Relaxed structures from a DFT study of PH3 adsorbed on AlN(0001), with NH2 on three in four of the top Al atoms and NH3 on the rest

They can include metastable forms and reference structures, such as a clean host or a free molecule. Learned potentials proposed many of the starting structures, and made any amorphous part.

A slab (Al48H39N60P), relaxed in r2SCAN+rVV10 with the first 57 atoms held:
148
Lattice="10.7517 0 0 -5.3759 9.3113 0 0 0 29" pbc="T T F"
H 1.787 0.009 5
H -0.886 1.552 5
H 1.786 3.095 5
H 7.163 3.113 5
H 4.49 4.656 5
H 1.787 6.216 5
H 7.163 6.199 5
H -0.885 7.759 5
H 1.787 9.303 5
N 7.169 0.002 6.022
N 4.48 1.552 6.023
N 9.854 1.552 6.022
N 1.793 3.106 6.022
N 7.169 3.103 6.022
N -0.896 4.656 6.023
N 4.478 4.656 6.022
N -3.583 6.209 6.023
N 1.793 6.206 6.022
N -0.897 7.76 6.023
N 4.48 7.759 6.023
N -3.583 9.31 6.023
Al 3.621 0.063 6.587
Al 0.896 1.552 6.617
Al 6.199 1.552 6.587
Al 3.62 3.041 6.587
Al -1.755 3.167 6.587
Al 0.823 4.656 6.587
Al 6.272 4.656 6.617
Al -1.755 6.144 6.587
Al 3.62 6.271 6.587
Al 0.896 7.76 6.617
Al 6.199 7.759 6.587
Al 3.621 9.248 6.587
N 3.584 0 8.482
N 8.96 0 8.482
N 0.896 1.552 8.482
N 6.272 1.552 8.482
N -1.792 3.104 8.482
N 3.584 3.104 8.482
N 0.896 4.656 8.482
N 6.272 4.656 8.482
N -1.792 6.207 8.482
N 3.584 6.207 8.482
N -4.48 7.759 8.482
N 0.896 7.759 8.482
Al 1.792 0 9.07
Al 7.168 0 9.07
Al -0.896 1.552 9.07
Al 4.48 1.552 9.07
Al 1.792 3.104 9.07
Al 7.168 3.104 9.07
Al -0.896 4.656 9.07
Al 4.48 4.656 9.07
Al -3.584 6.207 9.07
Al 1.792 6.207 9.07
Al -0.896 7.759 9.07
Al 4.48 7.759 9.07
N 1.79 0.007 10.945
N 7.162 6.203 10.945
N -0.889 7.757 10.945
N -0.892 1.548 10.952
N 4.481 1.554 10.958
N 1.787 3.103 10.951
N 7.169 3.108 10.952
N -0.894 4.654 10.957
N 4.483 4.652 10.951
N 1.794 6.212 10.951
N 4.478 7.759 10.958
N 1.788 9.31 10.951
Al 8.954 0.003 11.568
Al 0.895 1.554 11.583
Al 6.278 1.556 11.567
Al 3.576 3.107 11.567
Al 8.96 3.096 11.567
Al 0.903 4.661 11.567
Al 6.271 4.654 11.582
Al -1.798 6.211 11.551
Al 3.585 6.199 11.568
Al -4.474 7.763 11.553
Al 0.898 7.759 11.581
Al -1.793 9.305 11.552
N -1.805 6.211 13.425
N -4.47 7.768 13.428
N -1.79 9.299 13.426
N 0.896 1.554 13.462
N 6.275 1.563 13.452
N -1.783 3.095 13.451
N 3.564 3.099 13.452
N 0.902 4.675 13.451
N 6.271 4.654 13.461
N 3.598 6.193 13.453
N 0.898 7.759 13.459
N 3.572 9.308 13.453
Al 4.474 1.544 13.969
Al -0.899 4.664 13.967
Al 4.489 7.758 13.971
Al 1.801 0.004 14.064
Al 7.154 0.004 14.09
Al 9.858 1.538 14.09
Al 1.768 3.111 14.087
Al 7.179 3.113 14.089
Al 4.486 4.631 14.086
Al 1.809 6.225 14.087
Al 7.159 6.213 14.062
Al -0.897 7.749 14.055
N 1.879 0.098 15.926
N 7.002 0.051 15.935
N 9.89 1.385 15.934
N 4.424 1.47 15.901
N 1.583 3.168 15.928
N 7.299 3.218 15.933
N 4.537 4.44 15.928
N -0.942 4.75 15.896
N 7.044 6.234 15.925
N 1.953 6.36 15.927
N -0.862 7.647 15.918
N 4.586 7.753 15.902
H 1.034 0.571 16.242
H 5.213 0.888 16.211
H 3.52 1.029 16.177
H -1.84 4.357 16.207
H 7.071 5.267 16.245
H -0.876 5.751 16.172
H 5.42 7.192 16.177
H -0.026 8.141 16.228
H 4.698 8.728 16.21
H 4.519 2.422 16.266
H -0.167 4.199 16.274
H 3.715 7.363 16.274
H 7.182 0.912 16.43
H 9.059 1.1 16.429
H 7.959 2.633 16.422
H 1.778 4.04 16.401
H 3.679 4.191 16.4
H 2.618 5.753 16.387
H -2.914 6.666 16.385
H -1.621 8.148 16.368
H -3.53 8.514 16.4
H -0.351 2.079 16.465
H 1.89 2.401 16.511
H 6.444 3.312 16.465
H 5.053 5.092 16.504
H 1.148 6.465 16.53
H 1.969 8.57 16.464
H -1.856 6.472 18.686
H -0.66 8.138 18.934
P -0.507 6.733 19.04
H -0.784 6.723 20.435

A slab (Al48H39N60P), relaxed in r2SCAN+rVV10 with the first 57 atoms held:
148
Lattice="10.7517 0 0 -5.3759 9.3113 0 0 0 29" pbc="T T F"
H 1.787 0.009 5
H -0.886 1.552 5
H 1.786 3.095 5
H 7.163 3.113 5
H 4.49 4.656 5
H 1.787 6.216 5
H 7.163 6.199 5
H -0.885 7.759 5
H 1.787 9.303 5
N 7.169 0.002 6.022
N 4.48 1.552 6.023
N 9.854 1.552 6.022
N 1.793 3.106 6.022
N 7.169 3.103 6.022
N -0.896 4.656 6.023
N 4.478 4.656 6.022
N -3.583 6.209 6.023
N 1.793 6.206 6.022
N -0.897 7.76 6.023
N 4.48 7.759 6.023
N -3.583 9.31 6.023
Al 3.621 0.063 6.587
Al 0.896 1.552 6.617
Al 6.199 1.552 6.587
Al 3.62 3.041 6.587
Al -1.755 3.167 6.587
Al 0.823 4.656 6.587
Al 6.272 4.656 6.617
Al -1.755 6.144 6.587
Al 3.62 6.271 6.587
Al 0.896 7.76 6.617
Al 6.199 7.759 6.587
Al 3.621 9.248 6.587
N 3.584 0 8.482
N 8.96 0 8.482
N 0.896 1.552 8.482
N 6.272 1.552 8.482
N -1.792 3.104 8.482
N 3.584 3.104 8.482
N 0.896 4.656 8.482
N 6.272 4.656 8.482
N -1.792 6.207 8.482
N 3.584 6.207 8.482
N -4.48 7.759 8.482
N 0.896 7.759 8.482
Al 1.792 0 9.07
Al 7.168 0 9.07
Al -0.896 1.552 9.07
Al 4.48 1.552 9.07
Al 1.792 3.104 9.07
Al 7.168 3.104 9.07
Al -0.896 4.656 9.07
Al 4.48 4.656 9.07
Al -3.584 6.207 9.07
Al 1.792 6.207 9.07
Al -0.896 7.759 9.07
Al 4.48 7.759 9.07
N 1.79 0.007 10.945
N 7.162 6.203 10.945
N -0.889 7.757 10.945
N -0.892 1.549 10.952
N 4.481 1.554 10.958
N 1.787 3.103 10.951
N 7.169 3.108 10.952
N -0.894 4.654 10.957
N 4.483 4.652 10.951
N 1.794 6.212 10.951
N 4.478 7.759 10.958
N 1.788 9.31 10.951
Al 8.954 0.003 11.568
Al 0.895 1.554 11.583
Al 6.278 1.556 11.567
Al 3.576 3.107 11.567
Al 8.96 3.096 11.567
Al 0.903 4.661 11.566
Al 6.271 4.654 11.582
Al -1.798 6.211 11.551
Al 3.586 6.199 11.567
Al -4.474 7.763 11.553
Al 0.898 7.759 11.581
Al -1.793 9.305 11.552
N -1.805 6.211 13.425
N -4.47 7.768 13.428
N -1.79 9.299 13.426
N 0.896 1.554 13.462
N 6.275 1.563 13.452
N -1.783 3.095 13.451
N 3.564 3.099 13.452
N 0.902 4.675 13.451
N 6.271 4.654 13.461
N 3.598 6.193 13.452
N 0.897 7.759 13.459
N 3.572 9.308 13.453
Al 4.474 1.544 13.968
Al -0.899 4.664 13.967
Al 4.489 7.758 13.97
Al 1.801 0.004 14.064
Al 7.154 0.004 14.09
Al 9.859 1.538 14.09
Al 1.768 3.112 14.087
Al 7.179 3.113 14.089
Al 4.486 4.631 14.085
Al 1.809 6.225 14.085
Al 7.16 6.213 14.062
Al -0.898 7.749 14.056
N 1.879 0.098 15.926
N 7.002 0.051 15.936
N 9.891 1.384 15.934
N 4.423 1.471 15.901
N 1.583 3.168 15.929
N 7.299 3.218 15.933
N 4.536 4.44 15.928
N -0.942 4.75 15.897
N 7.047 6.236 15.925
N 1.956 6.359 15.925
N -0.861 7.648 15.918
N 4.586 7.753 15.902
H 1.033 0.569 16.243
H 5.213 0.889 16.21
H 3.52 1.03 16.176
H -1.84 4.358 16.207
H 7.071 5.269 16.245
H -0.875 5.752 16.173
H 5.421 7.193 16.176
H -0.024 8.146 16.223
H 4.698 8.728 16.21
H 4.519 2.423 16.265
H -0.168 4.199 16.276
H 3.716 7.362 16.273
H 7.182 0.911 16.431
H 9.059 1.101 16.429
H 7.96 2.635 16.423
H 1.775 4.039 16.403
H 3.678 4.189 16.398
H 2.621 5.751 16.382
H -2.91 6.664 16.385
H -1.618 8.148 16.371
H -3.528 8.513 16.399
H -0.351 2.079 16.464
H 1.888 2.4 16.512
H 6.444 3.311 16.465
H 5.051 5.091 16.506
H 1.15 6.458 16.528
H 1.971 8.569 16.462
H -1.756 6.719 18.805
H -0.319 8.2 18.875
P -0.361 6.794 19.044
H -0.522 6.885 20.455

A slab (Al48H39N60P), relaxed in r2SCAN+rVV10 with the first 57 atoms held:
148
Lattice="10.7517 0 0 -5.3759 9.3113 0 0 0 29" pbc="T T F"
H 1.787 0.009 5
H -0.886 1.552 5
H 1.786 3.095 5
H 7.163 3.113 5
H 4.49 4.656 5
H 1.787 6.216 5
H 7.163 6.199 5
H -0.885 7.759 5
H 1.787 9.303 5
N 7.169 0.002 6.022
N 4.48 1.552 6.023
N 9.854 1.552 6.022
N 1.793 3.106 6.022
N 7.169 3.103 6.022
N -0.896 4.656 6.023
N 4.478 4.656 6.022
N -3.583 6.209 6.023
N 1.793 6.206 6.022
N -0.897 7.76 6.023
N 4.48 7.759 6.023
N -3.583 9.31 6.023
Al 3.621 0.063 6.587
Al 0.896 1.552 6.617
Al 6.199 1.552 6.587
Al 3.62 3.041 6.587
Al -1.755 3.167 6.587
Al 0.823 4.656 6.587
Al 6.272 4.656 6.617
Al -1.755 6.144 6.587
Al 3.62 6.271 6.587
Al 0.896 7.76 6.617
Al 6.199 7.759 6.587
Al 3.621 9.248 6.587
N 3.584 0 8.482
N 8.96 0 8.482
N 0.896 1.552 8.482
N 6.272 1.552 8.482
N -1.792 3.104 8.482
N 3.584 3.104 8.482
N 0.896 4.656 8.482
N 6.272 4.656 8.482
N -1.792 6.207 8.482
N 3.584 6.207 8.482
N -4.48 7.759 8.482
N 0.896 7.759 8.482
Al 1.792 0 9.07
Al 7.168 0 9.07
Al -0.896 1.552 9.07
Al 4.48 1.552 9.07
Al 1.792 3.104 9.07
Al 7.168 3.104 9.07
Al -0.896 4.656 9.07
Al 4.48 4.656 9.07
Al -3.584 6.207 9.07
Al 1.792 6.207 9.07
Al -0.896 7.759 9.07
Al 4.48 7.759 9.07
N 1.791 0.007 10.945
N 7.163 6.203 10.945
N -0.889 7.757 10.945
N -0.892 1.549 10.952
N 4.481 1.554 10.958
N 1.787 3.103 10.951
N 7.169 3.108 10.952
N -0.894 4.654 10.958
N 4.483 4.651 10.951
N 1.794 6.212 10.951
N 4.478 7.759 10.957
N 1.787 9.31 10.952
Al 8.953 0.003 11.566
Al 0.895 1.554 11.582
Al 6.278 1.556 11.568
Al 3.576 3.107 11.567
Al 8.96 3.097 11.567
Al 0.903 4.661 11.567
Al 6.271 4.654 11.581
Al -1.797 6.212 11.552
Al 3.585 6.198 11.566
Al -4.474 7.763 11.551
Al 0.898 7.759 11.583
Al -1.792 9.304 11.553
N -1.803 6.212 13.426
N -4.471 7.769 13.425
N -1.789 9.298 13.428
N 0.896 1.554 13.461
N 6.275 1.564 13.453
N -1.783 3.095 13.452
N 3.564 3.099 13.453
N 0.902 4.675 13.452
N 6.271 4.654 13.46
N 3.598 6.193 13.451
N 0.898 7.758 13.462
N 3.572 9.308 13.45
Al 4.474 1.544 13.971
Al -0.899 4.665 13.969
Al 4.489 7.758 13.966
Al 1.801 0.004 14.062
Al 7.155 0.004 14.089
Al 9.858 1.538 14.089
Al 1.768 3.11 14.085
Al 7.178 3.114 14.091
Al 4.487 4.632 14.086
Al 1.811 6.224 14.087
Al 7.16 6.214 14.056
Al -0.897 7.749 14.064
N 1.877 0.093 15.925
N 7.006 0.053 15.933
N 9.889 1.38 15.933
N 4.423 1.463 15.902
N 1.577 3.162 15.928
N 7.295 3.221 15.936
N 4.531 4.439 15.926
N -0.938 4.745 15.901
N 7.055 6.234 15.919
N 1.953 6.356 15.929
N -0.854 7.635 15.926
N 4.584 7.752 15.896
H 1.026 0.553 16.245
H 5.21 0.878 16.21
H 3.519 1.021 16.177
H -1.836 4.352 16.21
H 7.065 5.263 16.227
H -0.868 5.747 16.177
H 5.419 7.194 16.17
H -0.022 8.131 16.242
H 4.694 8.726 16.206
H 4.52 2.412 16.273
H -0.161 4.186 16.265
H 3.72 7.356 16.273
H 7.176 0.915 16.429
H 9.053 1.101 16.422
H 7.951 2.635 16.431
H 1.791 4.03 16.399
H 3.673 4.166 16.386
H 2.611 5.752 16.401
H -2.884 6.64 16.369
H -1.613 8.111 16.4
H -3.522 8.501 16.386
H -0.354 2.075 16.465
H 1.884 2.39 16.504
H 6.438 3.321 16.464
H 5.024 5.083 16.531
H 1.135 6.474 16.512
H 1.976 8.575 16.463
H -4.256 7.646 18.709
H 7.35 5.778 18.928
P 6.053 6.339 19.036
H 6.174 6.558 20.437

A slab (Al48H39N60P), relaxed in r2SCAN+rVV10 with the first 57 atoms held:
148
Lattice="10.7517 0 0 -5.3759 9.3113 0 0 0 29" pbc="T T F"
H 1.787 0.009 5
H -0.886 1.552 5
H 1.786 3.095 5
H 7.163 3.113 5
H 4.49 4.656 5
H 1.787 6.216 5
H 7.163 6.199 5
H -0.885 7.759 5
H 1.787 9.303 5
N 7.169 0.002 6.022
N 4.48 1.552 6.023
N 9.854 1.552 6.022
N 1.793 3.106 6.022
N 7.169 3.103 6.022
N -0.896 4.656 6.023
N 4.478 4.656 6.022
N -3.583 6.209 6.023
N 1.793 6.206 6.022
N -0.897 7.76 6.023
N 4.48 7.759 6.023
N -3.583 9.31 6.023
Al 3.621 0.063 6.587
Al 0.896 1.552 6.617
Al 6.199 1.552 6.587
Al 3.62 3.041 6.587
Al -1.755 3.167 6.587
Al 0.823 4.656 6.587
Al 6.272 4.656 6.617
Al -1.755 6.144 6.587
Al 3.62 6.271 6.587
Al 0.896 7.76 6.617
Al 6.199 7.759 6.587
Al 3.621 9.248 6.587
N 3.584 0 8.482
N 8.96 0 8.482
N 0.896 1.552 8.482
N 6.272 1.552 8.482
N -1.792 3.104 8.482
N 3.584 3.104 8.482
N 0.896 4.656 8.482
N 6.272 4.656 8.482
N -1.792 6.207 8.482
N 3.584 6.207 8.482
N -4.48 7.759 8.482
N 0.896 7.759 8.482
Al 1.792 0 9.07
Al 7.168 0 9.07
Al -0.896 1.552 9.07
Al 4.48 1.552 9.07
Al 1.792 3.104 9.07
Al 7.168 3.104 9.07
Al -0.896 4.656 9.07
Al 4.48 4.656 9.07
Al -3.584 6.207 9.07
Al 1.792 6.207 9.07
Al -0.896 7.759 9.07
Al 4.48 7.759 9.07
N 1.79 0.007 10.945
N 7.162 6.203 10.945
N -0.889 7.757 10.945
N -0.892 1.549 10.952
N 4.481 1.554 10.958
N 1.787 3.103 10.951
N 7.169 3.108 10.952
N -0.894 4.654 10.957
N 4.483 4.652 10.951
N 1.794 6.212 10.951
N 4.478 7.759 10.958
N 1.788 9.31 10.951
Al 8.954 0.003 11.568
Al 0.895 1.554 11.583
Al 6.278 1.556 11.567
Al 3.576 3.107 11.567
Al 8.96 3.096 11.566
Al 0.903 4.661 11.566
Al 6.271 4.654 11.582
Al -1.798 6.211 11.551
Al 3.585 6.199 11.568
Al -4.474 7.763 11.553
Al 0.898 7.759 11.581
Al -1.793 9.305 11.552
N -1.805 6.211 13.425
N -4.47 7.768 13.428
N -1.79 9.299 13.426
N 0.896 1.554 13.462
N 6.275 1.563 13.452
N -1.783 3.095 13.45
N 3.564 3.099 13.452
N 0.902 4.675 13.451
N 6.271 4.654 13.461
N 3.598 6.193 13.453
N 0.898 7.759 13.459
N 3.572 9.308 13.453
Al 4.474 1.544 13.969
Al -0.899 4.664 13.967
Al 4.489 7.758 13.971
Al 1.801 0.005 14.064
Al 7.154 0.004 14.09
Al 9.859 1.538 14.089
Al 1.768 3.111 14.087
Al 7.179 3.113 14.089
Al 4.486 4.631 14.085
Al 1.809 6.225 14.086
Al 7.16 6.213 14.063
Al -0.897 7.749 14.056
N 1.879 0.098 15.926
N 7.002 0.051 15.935
N 9.891 1.385 15.933
N 4.424 1.471 15.901
N 1.583 3.168 15.929
N 7.3 3.218 15.933
N 4.537 4.44 15.928
N -0.942 4.75 15.896
N 7.045 6.235 15.925
N 1.955 6.359 15.926
N -0.862 7.648 15.918
N 4.586 7.754 15.902
H 1.034 0.57 16.242
H 5.213 0.889 16.21
H 3.52 1.03 16.177
H -1.841 4.357 16.206
H 7.071 5.268 16.245
H -0.876 5.751 16.172
H 5.42 7.193 16.177
H -0.026 8.142 16.227
H 4.698 8.728 16.21
H 4.519 2.423 16.265
H -0.168 4.198 16.274
H 3.715 7.364 16.274
H 7.183 0.911 16.431
H 9.059 1.101 16.429
H 7.96 2.633 16.422
H 1.777 4.039 16.402
H 3.679 4.192 16.399
H 2.62 5.752 16.384
H -2.912 6.665 16.385
H -1.62 8.149 16.369
H -3.53 8.514 16.4
H -0.35 2.079 16.464
H 1.889 2.401 16.512
H 6.444 3.312 16.465
H 5.053 5.092 16.504
H 1.149 6.461 16.53
H 1.969 8.569 16.463
H -1.809 6.535 18.735
H -0.536 8.153 18.917
P -0.439 6.744 19.039
H -0.668 6.766 20.443
